Relaxed structures from a DFT study of Mo(NtBu)2(NMe2)2 adsorbed on amorphous SiO2 with 2.1 OSiMe3 and 2.1 OH per nm²

They can include metastable forms and reference structures, such as a clean host or a free molecule. Learned potentials proposed many of the starting structures, and made any amorphous part.

A slab (C21H66MoN4O60Si32), relaxed in r2SCAN+rVV10 with the first 34 atoms held:
184
Lattice="12.0481 0 0 -0.1842 12.0409 0 0 0 38" pbc="T T F"
H 6.495 8.504 5
H 1.397 2.37 5.221
H 5.891 4.253 5.189
H 11.44 11.547 5.236
O 0.269 11.591 5.618
O 0.771 2.226 5.933
O 8.161 3.645 6.092
H 10.633 4.226 6.212
Si 6.606 3.958 6.436
Si 6.571 8.685 6.449
Si 0.771 0.764 6.654
O 7.192 10.182 6.744
H 2.94 4.14 6.884
Si 9.444 3.98 7.027
O 5.941 2.668 7.147
O 7.549 7.546 7.092
O 5.076 8.57 7.086
O 2.237 0.405 7.21
O 6.488 5.182 7.481
O 9.145 0.083 7.704
O 11.695 0.874 7.784
O 9.067 5.368 7.81
O 3.884 10.753 7.875
O 9.703 2.679 7.951
Si 7.654 6.183 7.968
Si 7.948 10.878 8
Si 3.326 0.06 8.346
Si 10.2 1.178 8.301
Si 4.285 9.267 8.312
O 8.806 9.659 8.647
O 2.967 8.441 8.835
O 6.863 11.426 9.101
O 5.329 9.28 9.562
O 2.308 11.819 9.685
Si 3.013 4.3 8.329
O 3.036 5.896 8.454
O 4.471 1.161 8.658
Si 5.358 2.514 8.659
O 4.375 3.74 8.99
O 1.797 3.617 9.158
O 7.309 6.467 9.515
Si 2.863 7.02 9.569
O 6.534 2.622 9.777
O 10.336 1.088 9.905
Si 9.174 9.476 10.224
O 1.414 6.787 10.26
O 11.726 3.264 10.55
O 10.645 10.036 10.507
O 4.135 7.035 10.587
O 9.039 3.163 10.741
Si 1.292 3.319 10.671
Si 7.084 11.498 10.704
O 8.999 7.967 10.752
Si 10.448 2.354 10.926
Si 4.981 8.396 10.923
Si 7.6 2.451 10.981
Si 7.668 7.056 10.97
Si 1.99 0.297 11.126
O 7.924 0.87 11.073
O 8.142 10.355 11.114
O 1.968 1.932 11.212
O 0.293 11.853 11.335
O 6.413 7.948 11.526
O 1.671 4.582 11.652
Si 1.149 6.129 11.72
O 5.823 11.317 11.7
Si 11.397 10.643 11.799
O 3.999 9.257 11.877
O 7.978 5.886 12.014
O 11.667 6.189 12.263
O 0.253 9.405 12.318
O 2.709 11.602 12.255
O 10.741 1.819 12.415
O 7.071 2.843 12.465
O 1.909 7.18 12.719
O 10.352 11.269 12.895
Si 3.352 10.28 12.955
Si 1.124 8.487 13.329
H 7.853 10.211 13.314
O 9.375 4.149 13.438
Si 5.914 11.332 13.351
Si 10.263 0.738 13.513
Si 8.582 5.575 13.487
O 8.711 1.075 13.818
Si 7.337 1.936 13.8
Si 11.246 6.529 13.819
O 6.173 0.814 13.857
O 9.651 6.765 13.857
O 2.277 9.473 13.875
O 7.113 10.401 13.9
O 4.519 10.777 13.939
H 10.179 4.098 13.971
O 0.022 7.846 14.339
H 4.393 7.903 14.315
H 1.743 0.036 14.567
O 7.417 5.537 14.597
O 11.646 5.264 14.73
H 6.031 7.378 14.761
O 11.085 0.912 14.88
H 7.201 4.63 14.878
H 3.329 5.827 14.937
O 7.14 2.854 15.117
C 5.105 7.815 15.146
H 10.846 9.823 15.162
H 2.135 3.823 15.252
H 4.912 5.133 15.294
H 0.833 2.662 15.465
H 5.317 8.823 15.506
C 1.399 11.937 15.639
C 4.084 5.711 15.73
H 4.604 1.146 15.91
C 1.355 3.494 15.941
H 1.843 10.979 15.913
C 10.786 10.371 16.102
Si 11.633 12.024 16.058
H 2.138 0.684 16.151
H 4.234 2.845 16.218
N 4.526 7 16.2
Si 0.144 4.862 16.255
H 8.111 8.432 16.311
H 9.727 10.5 16.343
H 7.387 0.025 16.456
H 1.658 6.831 16.491
C 4.803 1.986 16.578
Si 6.617 2.373 16.647
H 3.648 5.143 16.551
H 10.216 3.431 16.676
H 8.128 6.725 16.744
H 1.839 3.124 16.848
H 11.224 9.736 16.878
H 8.683 1.082 17.014
C 7.615 0.873 17.108
C 0.867 6.361 17.079
C 8.449 7.717 17.064
H 9.543 7.747 17.099
C 10.683 4.284 17.178
H 9.954 5.098 17.218
H 0.092 7.112 17.256
H 3.814 11.237 17.292
H 6.385 4.697 17.504
H 4.425 1.729 17.572
C 11.617 0.794 17.723
H -0.022 1.804 17.744
H 8.024 4.076 17.738
H 5.393 10.556 17.714
C 6.966 3.808 17.768
H 1.31 6.096 18.044
Mo 4.723 7.662 18.034
H 1.749 9.971 17.991
H 7.419 0.566 18.138
H 10.58 0.835 18.059
H 7.894 10.193 18.089
C 4.362 10.662 18.05
H 10.904 3.987 18.206
N 6.421 7.987 18.338
N 3.754 9.365 18.254
C 7.852 8.055 18.436
H 0.125 0.2 18.455
C 2.391 9.466 18.729
H 6.72 3.547 18.8
C 8.237 9.482 18.842
H 1.976 8.478 18.919
H 9.322 9.574 18.934
H 4.324 3.831 19.005
H 4.36 11.253 18.981
N 3.976 6.465 19.089
H 2.601 4.197 19.164
H 8.085 6.044 19.21
C 8.363 7.063 19.486
H 9.452 7.118 19.564
C 3.555 4.177 19.696
H 2.34 10.052 19.66
H 7.779 9.741 19.799
C 3.902 5.576 20.22
H 6.034 5.218 20.312
H 3.476 3.465 20.522
H 7.931 7.284 20.463
H 1.834 6.107 20.613
C 5.232 5.547 20.973
C 2.786 6.076 21.146
H 5.481 6.547 21.33
H 3.014 7.083 21.499
H 5.177 4.87 21.83
H 2.679 5.417 22.011

A slab (C21H66MoN4O60Si32), relaxed in r2SCAN+rVV10 with the first 34 atoms held:
184
Lattice="12.0481 0 0 -0.1842 12.0409 0 0 0 38" pbc="T T F"
H 6.495 8.504 5
H 1.397 2.37 5.221
H 5.891 4.253 5.189
H 11.44 11.547 5.236
O 0.269 11.591 5.618
O 0.771 2.226 5.933
O 8.161 3.645 6.092
H 10.633 4.226 6.212
Si 6.606 3.958 6.436
Si 6.571 8.685 6.449
Si 0.771 0.764 6.654
O 7.192 10.182 6.744
H 2.94 4.14 6.884
Si 9.444 3.98 7.027
O 5.941 2.668 7.147
O 7.549 7.546 7.092
O 5.076 8.57 7.086
O 2.237 0.405 7.21
O 6.488 5.182 7.481
O 9.145 0.083 7.704
O 11.695 0.874 7.784
O 9.067 5.368 7.81
O 3.884 10.753 7.875
O 9.703 2.679 7.951
Si 7.654 6.183 7.968
Si 7.948 10.878 8
Si 3.326 0.06 8.346
Si 10.2 1.178 8.301
Si 4.285 9.267 8.312
O 8.806 9.659 8.647
O 2.967 8.441 8.835
O 6.863 11.426 9.101
O 5.329 9.28 9.562
O 2.308 11.819 9.685
Si 3.007 4.295 8.333
O 2.999 5.891 8.463
O 4.472 1.163 8.661
Si 5.364 2.516 8.667
O 4.381 3.746 8.989
O 1.8 3.594 9.162
O 7.316 6.449 9.525
Si 2.849 7.02 9.578
O 6.536 2.619 9.8
O 10.341 1.096 9.907
Si 9.208 9.475 10.209
O 1.417 6.79 10.304
O 10.689 10.022 10.462
O 11.738 3.257 10.584
O 4.146 7.02 10.568
Si 1.307 3.315 10.685
O 9.014 7.968 10.722
Si 7.103 11.475 10.699
O 9.043 3.158 10.809
Si 10.459 2.345 10.948
Si 4.969 8.392 10.909
Si 7.601 2.429 11.011
Si 7.671 7.083 10.962
Si 2.017 0.293 11.14
O 7.933 0.849 11.072
O 8.184 10.356 11.103
O 1.98 1.924 11.224
O 0.335 11.816 11.377
O 6.413 7.983 11.511
O 1.714 4.575 11.653
O 5.847 11.255 11.693
Si 1.185 6.119 11.773
O 3.956 9.236 11.844
Si 11.419 10.6 11.784
O 7.98 5.996 12.096
O 0.238 9.343 12.312
O 2.781 11.63 12.259
O 10.73 1.804 12.439
O 11.727 6.128 12.377
O 7.079 2.756 12.513
O 1.956 7.19 12.742
O 10.326 11.224 12.831
Si 3.357 10.269 12.937
Si 1.143 8.481 13.35
H 7.954 10.221 13.31
Si 5.949 11.211 13.338
Si 10.283 0.675 13.502
Si 8.34 6.148 13.686
Si 7.333 1.819 13.835
O 9.719 7.009 13.815
O 7.141 10.228 13.831
O 6.197 0.677 13.878
O 8.733 1.006 13.854
Si 11.259 6.549 13.904
O 2.253 9.53 13.871
O 4.568 10.637 13.93
H 4.221 3.173 14.022
H 5.075 4.719 14.154
O 8.663 4.716 14.314
H 6.941 7.813 14.3
O 0.096 7.849 14.404
O 7.145 6.89 14.491
C 4.579 3.929 14.726
H 8.005 4.125 14.717
O 11.146 0.74 14.848
O 11.547 5.345 14.907
H 4.271 7.995 15.033
O 7.131 2.727 15.151
H 3.706 4.379 15.204
H 10.509 9.663 15.274
H 8.996 10.468 15.719
H 0.499 2.754 15.938
Si 5.736 3.201 15.989
H 4.875 6.634 15.989
H 3.154 7.07 16.049
C 4.171 7.466 15.984
C 10.036 10.304 16.021
H 1.18 11.036 15.974
H 4.736 0.938 16.069
H 6.001 9.519 16.107
H 3.541 10.156 16.241
H 1.823 3.867 16.293
Si 10.943 11.912 16.277
Si 11.665 4.966 16.517
C 0.825 3.555 16.607
H 9.586 3.622 16.604
H 6.792 5.311 16.697
C 0.67 11.63 16.736
H 1.392 0.535 16.838
C 5.024 1.689 16.807
C 5.878 8.969 17.042
H 10.01 9.745 16.962
H 9.287 5.297 17.063
H 1.177 6.822 17.128
H 6.605 8.155 17.065
H 9.23 1.146 17.222
C 6.343 4.455 17.208
C 9.994 4.47 17.156
C 4.455 8.416 17.153
H 2.426 9.174 17.206
C 3.444 9.566 17.153
H 11.539 7.299 17.319
H 4.132 1.942 17.387
H 5.744 1.234 17.492
C 0.195 6.473 17.454
C 10.231 0.87 17.566
H 0.904 3.148 17.618
H 0.757 11.092 17.683
H 10.763 1.788 17.816
H 5.539 4.839 17.841
H 7.104 4.02 17.862
H 6.08 9.647 17.873
H 3.61 10.217 18.015
H 10.049 4.197 18.214
H 3.429 3.8 18.431
N 4.295 7.693 18.388
H 10.117 0.285 18.483
H 2.644 5.389 18.493
H 0.254 6.26 18.526
H 8.07 7.061 18.553
C 3.075 4.596 19.103
C 8.426 6.712 19.524
H 8.252 5.636 19.58
H 9.502 6.897 19.592
H 7.571 9.307 19.577
H 2.272 4.162 19.72
H 2.036 8.557 19.807
N 4.154 5.104 19.918
H 5.214 3.286 19.962
Mo 4.618 7.022 19.977
N 6.274 7.139 20.549
C 7.9 8.943 20.551
C 4.825 4.052 20.651
C 7.68 7.431 20.652
H 8.959 9.184 20.675
C 2.246 8.689 20.867
H 2.305 9.768 21.079
H 5.657 4.457 21.224
N 3.477 8.021 21.233
H 4.137 3.547 21.344
H 7.33 9.461 21.324
H 1.396 8.29 21.44
C 8.175 6.921 22.012
H 8.002 5.847 22.099
H 9.245 7.112 22.127
C 3.801 8.208 22.632
H 7.643 7.423 22.821
H 4.74 7.716 22.877
H 3.894 9.277 22.875
H 3.015 7.792 23.278

A slab (C21H66MoN4O60Si32), relaxed in r2SCAN+rVV10 with the first 34 atoms held:
184
Lattice="12.0481 0 0 -0.1842 12.0409 0 0 0 38" pbc="T T F"
H 6.495 8.504 5
H 1.397 2.37 5.221
H 5.891 4.253 5.189
H 11.44 11.547 5.236
O 0.269 11.591 5.618
O 0.771 2.226 5.933
O 8.161 3.645 6.092
H 10.633 4.226 6.212
Si 6.606 3.958 6.436
Si 6.571 8.685 6.449
Si 0.771 0.764 6.654
O 7.192 10.182 6.744
H 2.94 4.14 6.884
Si 9.444 3.98 7.027
O 5.941 2.668 7.147
O 7.549 7.546 7.092
O 5.076 8.57 7.086
O 2.237 0.405 7.21
O 6.488 5.182 7.481
O 9.145 0.083 7.704
O 11.695 0.874 7.784
O 9.067 5.368 7.81
O 3.884 10.753 7.875
O 9.703 2.679 7.951
Si 7.654 6.183 7.968
Si 7.948 10.878 8
Si 3.326 0.06 8.346
Si 10.2 1.178 8.301
Si 4.285 9.267 8.312
O 8.806 9.659 8.647
O 2.967 8.441 8.835
O 6.863 11.426 9.101
O 5.329 9.28 9.562
O 2.308 11.819 9.685
Si 3.016 4.298 8.33
O 3.027 5.895 8.458
O 4.471 1.162 8.658
Si 5.363 2.513 8.664
O 4.381 3.742 8.989
O 1.802 3.613 9.158
O 7.311 6.462 9.519
Si 2.859 7.021 9.571
O 6.532 2.614 9.792
O 10.336 1.093 9.905
Si 9.172 9.468 10.221
O 1.412 6.795 10.269
O 11.724 3.272 10.541
O 10.651 10.016 10.489
O 4.133 7.034 10.585
Si 1.289 3.322 10.67
Si 7.084 11.501 10.701
O 9.034 3.168 10.76
O 8.993 7.964 10.758
Si 10.446 2.363 10.921
Si 4.975 8.397 10.921
Si 7.597 2.446 11.005
Si 7.661 7.052 10.978
Si 1.991 0.3 11.126
O 7.937 0.864 11.076
O 8.139 10.351 11.109
O 1.964 1.934 11.214
O 0.292 11.853 11.318
O 6.406 7.952 11.528
O 1.665 4.586 11.652
Si 1.148 6.133 11.728
O 5.81 11.325 11.68
Si 11.402 10.637 11.774
O 3.985 9.251 11.876
O 7.97 5.898 12.04
O 11.664 6.189 12.275
O 0.272 9.411 12.3
O 2.708 11.608 12.263
O 10.744 1.836 12.412
O 7.075 2.813 12.492
O 1.906 7.186 12.729
O 10.335 11.26 12.846
Si 3.354 10.283 12.954
H 7.833 10.205 13.163
Si 1.128 8.5 13.327
Si 5.922 11.332 13.331
Si 10.283 0.724 13.484
O 9.212 4.214 13.599
Si 8.491 5.677 13.565
O 8.747 1.067 13.846
Si 7.362 1.924 13.845
Si 11.238 6.547 13.821
O 7.151 10.402 13.817
O 6.191 0.798 13.86
O 9.649 6.806 13.892
O 2.274 9.491 13.892
O 4.539 10.753 13.931
H 10.044 4.156 14.082
O 0.016 7.871 14.336
O 7.251 5.796 14.558
H 5.562 7.805 14.635
O 11.194 0.836 14.806
H 4.02 3.493 14.76
H 5.096 4.897 14.82
O 11.647 5.292 14.751
O 7.191 2.77 15.187
H 7.847 8.401 15.187
H 10.767 9.726 15.339
C 4.642 4.106 15.418
H 7.093 6.311 15.391
C 5.302 7.886 15.697
H 9.234 10.534 15.67
H 0.5 2.739 15.882
H 4.475 7.204 15.901
H 4.971 8.919 15.875
H 1.362 11.197 15.851
H 4.614 0.985 16.047
C 10.256 10.394 16.034
H 1.885 3.798 16.134
Si 5.952 3.078 16.248
H 3.992 4.573 16.164
Si 11.115 12.029 16.234
C 7.592 8.423 16.25
Si 11.797 5.002 16.385
C 0.89 3.546 16.506
H 9.609 3.808 16.471
N 6.464 7.523 16.524
H 7.359 9.469 16.495
C 0.87 11.788 16.628
H 1.588 0.695 16.717
C 5.216 1.458 16.825
H 8.463 8.111 16.828
H 9.443 5.502 16.922
H 1.389 6.818 16.852
C 10.09 4.624 17.018
H 11.777 7.387 17.029
H 10.194 9.882 17
H 6.007 0.756 17.104
H 9.39 1.181 17.236
C 0.396 6.54 17.214
H 7.206 4.871 17.405
H 0.995 3.175 17.528
C 10.417 0.97 17.551
H 0.985 11.248 17.572
H 4.58 1.612 17.703
C 6.745 3.927 17.698
H 10.904 1.923 17.757
H 7.524 3.289 18.126
H 10.106 4.345 18.075
H 4.124 10.86 18.059
H 2.548 5.216 18.19
H 0.457 6.393 18.295
H 3.516 9.217 18.33
H 10.371 0.406 18.487
H 6.02 4.149 18.482
Mo 6.028 7.641 18.5
H 3.803 4.076 18.682
C 4.172 9.991 18.727
H 6.397 11.421 18.738
N 5.539 9.503 18.822
N 4.62 6.67 18.93
H 10.06 6.869 18.942
C 3.077 4.804 19.047
N 7.492 7.357 19.421
H 7.461 10.147 19.363
C 6.436 10.514 19.352
H 2.16 7.355 19.578
H 2.358 4.283 19.686
H 9.882 8.479 19.656
H 3.795 10.302 19.712
H 8.578 4.947 19.753
C 3.773 5.923 19.829
C 9.852 7.407 19.867
C 2.726 6.896 20.39
C 8.475 7.007 20.412
H 6.147 10.797 20.375
H 5.33 4.626 20.596
H 10.637 7.173 20.591
C 8.44 5.5 20.682
C 4.585 5.324 20.979
H 3.219 7.689 20.956
H 7.481 5.213 21.112
H 2.031 6.372 21.051
H 9.234 5.223 21.38
H 5.102 6.114 21.527
H 8.196 8.856 21.516
H 3.93 4.788 21.67
C 8.175 7.781 21.701
H 7.186 7.515 22.079
H 8.917 7.545 22.467

A slab (C9H36O60Si32), relaxed in r2SCAN+rVV10 with the first 34 atoms held:
137
Lattice="12.0481 0 0 -0.1842 12.0409 0 0 0 31" pbc="T T F"
H 6.495 8.504 5
H 1.397 2.37 5.221
H 5.891 4.253 5.189
H 11.44 11.547 5.236
O 0.269 11.591 5.618
O 0.771 2.226 5.933
O 8.161 3.645 6.092
H 10.633 4.226 6.212
Si 6.606 3.958 6.436
Si 6.571 8.685 6.449
Si 0.771 0.764 6.654
O 7.192 10.182 6.744
H 2.94 4.14 6.884
Si 9.444 3.98 7.027
O 5.941 2.668 7.147
O 7.549 7.546 7.092
O 5.076 8.57 7.086
O 2.237 0.405 7.21
O 6.488 5.182 7.481
O 9.145 0.083 7.704
O 11.695 0.874 7.784
O 9.067 5.368 7.81
O 3.884 10.753 7.875
O 9.703 2.679 7.951
Si 7.654 6.183 7.968
Si 7.948 10.878 8
Si 3.326 0.06 8.346
Si 10.2 1.178 8.301
Si 4.285 9.267 8.312
O 8.806 9.659 8.647
O 2.967 8.441 8.835
O 6.863 11.426 9.101
O 5.329 9.28 9.562
O 2.308 11.819 9.685
Si 3.015 4.299 8.33
O 3.025 5.895 8.46
O 4.47 1.162 8.658
Si 5.36 2.513 8.661
O 4.38 3.743 8.989
O 1.802 3.609 9.156
O 7.311 6.466 9.516
Si 2.858 7.022 9.573
O 6.534 2.611 9.784
O 10.341 1.093 9.905
Si 9.182 9.473 10.219
O 1.412 6.79 10.274
O 11.73 3.273 10.55
O 10.656 10.031 10.49
O 4.136 7.034 10.585
O 9.038 3.164 10.745
Si 1.297 3.32 10.671
O 9.006 7.965 10.748
Si 7.09 11.493 10.704
Si 10.451 2.362 10.921
Si 4.98 8.396 10.922
Si 7.602 2.443 10.989
Si 7.67 7.062 10.968
Si 1.999 0.297 11.131
O 7.936 0.862 11.081
O 8.148 10.349 11.108
O 1.97 1.932 11.213
O 0.303 11.848 11.34
O 6.415 7.954 11.521
O 1.686 4.582 11.649
Si 1.162 6.127 11.736
O 5.83 11.308 11.7
Si 11.396 10.642 11.788
O 3.993 9.252 11.874
O 7.985 5.901 12.021
O 11.688 6.155 12.311
O 0.241 9.402 12.322
O 2.727 11.612 12.261
O 10.742 1.832 12.411
O 7.075 2.825 12.476
O 1.913 7.194 12.725
O 10.325 11.272 12.855
Si 3.365 10.283 12.954
H 7.848 10.151 13.243
Si 1.126 8.499 13.333
Si 5.94 11.31 13.35
Si 10.279 0.735 13.498
O 9.32 4.168 13.488
Si 8.563 5.615 13.507
Si 7.349 1.934 13.824
O 6.208 0.786 13.868
O 8.747 1.11 13.871
Si 11.255 6.532 13.852
O 9.66 6.781 13.873
O 2.273 9.497 13.878
O 7.16 10.395 13.873
O 4.546 10.748 13.938
H 10.14 4.103 13.992
O 0.032 7.858 14.355
O 7.38 5.632 14.603
O 11.177 0.853 14.823
O 11.638 5.29 14.81
H 7.146 4.733 14.886
O 7.098 2.855 15.131
H 4.054 3.267 15.164
H 4.164 1.507 15.272
H 10.61 9.742 15.287
H 1.381 11.094 15.531
C 4.319 2.436 15.823
H 9.176 10.612 15.836
H 0.884 2.918 16.084
C 10.228 10.41 16.061
Si 11.212 11.983 16.202
H 1.727 0.565 16.424
Si 6.066 2.587 16.436
H 9.76 3.428 16.359
H 1.965 4.268 16.421
C 0.986 11.667 16.372
Si 11.681 5.008 16.456
H 6.663 0.187 16.637
H 3.625 2.451 16.667
C 1.02 3.804 16.709
H 9.237 5.078 16.704
C 10.01 4.334 16.917
H 5.993 5.003 17.009
H 10.259 9.865 17.009
H 0.903 7.052 17.061
H 11.214 7.342 17.139
C 6.598 1.038 17.319
H 1.201 11.102 17.283
C -0.052 6.609 17.35
H 9.73 1.205 17.522
C 6.247 4.077 17.531
C 10.776 0.925 17.657
H 1.109 3.481 17.749
H 7.569 1.161 17.803
H 11.351 1.839 17.808
H 7.266 4.175 17.908
H 9.959 4.092 17.981
H 5.874 0.779 18.096
H 5.579 3.989 18.392
H -0.034 6.442 18.431
H 10.846 0.328 18.57

The free adsorbate (C12H30MoN4), relaxed in r2SCAN+rVV10:
47
C12H30MoN4
Mo -0.42 0.302 -0.498
C 0.055 -1.878 2.596
C -1.214 -1.793 1.745
C -2.379 -1.271 2.595
C -1.558 -3.177 1.18
N -1.022 -0.893 0.642
H 0.315 -0.89 2.981
H 0.889 -2.244 1.998
H -0.095 -2.554 3.441
H -3.288 -1.211 1.995
H -2.564 -1.934 3.443
H -2.15 -0.274 2.974
H -0.745 -3.539 0.549
H -2.467 -3.127 0.58
H -1.716 -3.89 1.992
C 3.474 0.538 -1.372
C 2.682 0.77 -0.079
C 3.029 -0.312 0.946
C 3.008 2.155 0.492
N 1.28 0.733 -0.395
H 3.224 -0.435 -1.797
H 3.231 1.307 -2.108
H 4.548 0.57 -1.176
H 2.469 -0.154 1.867
H 2.773 -1.297 0.553
H 4.097 -0.293 1.176
H 2.771 2.932 -0.236
H 4.07 2.224 0.739
H 2.425 2.338 1.396
C -0.035 0.049 -3.461
N -0.739 -0.438 -2.294
C -1.647 -1.517 -2.619
H -0.735 0.456 -4.205
H 0.667 0.836 -3.188
H 0.528 -0.761 -3.948
H -2.421 -1.184 -3.324
H -2.135 -1.889 -1.721
H -1.109 -2.351 -3.096
C -2.834 1.948 0.151
N -1.429 1.965 -0.201
C -0.9 3.311 -0.255
H -3.204 0.926 0.213
H -3.435 2.485 -0.596
H -3.003 2.435 1.123
H 0.162 3.293 -0.489
H -1.038 3.825 0.707
H -1.415 3.908 -1.02
